Relaxed crystal structures

KGaBr4 (I41/a), relaxed in r2SCAN+rVV10:
{"group": "I4_1/a", "origin": 2, "cell": {"a": 6.94, "c": 16.25}, "sites": [["K", "4a", 0, 0.25, 0.125], ["Ga", "4b", 0, 0.25, 0.625], ["Br", "16f", 0.1416, 0.0071, 0.7048]]}

LiGaBr4 (I-4), relaxed in r2SCAN+rVV10:
{"group": "I-4", "cell": {"a": 5.777, "c": 10.683}, "sites": [["Ga", "2a", 0, 0, 0], ["Li", "2c", 0, 0.5, 0.25], ["Br", "8g", 0.2464, 0.2263, 0.124]]}

LiInCl4 (P2/c), relaxed in r2SCAN+rVV10:
{"group": "P2/c", "cell": {"a": 5.862, "b": 7.177, "c": 6.351, "beta": 92.59}, "sites": [["In", "2e", 0, 0.1541, 0.25], ["Li", "2f", 0.5, 0.6238, 0.25], ["Cl", "4g", 0.2389, 0.8873, 0.427], ["Cl", "4g", 0.2589, 0.3832, 0.4206]]}

CsTlCl4 (I41/a), relaxed in r2SCAN+rVV10:
{"group": "I4_1/a", "origin": 2, "cell": {"a": 7.334, "c": 15.651}, "sites": [["Cs", "4a", 0, 0.25, 0.125], ["Tl", "4b", 0, 0.25, 0.625], ["Cl", "16f", 0.1634, 0.025, 0.7122]]}
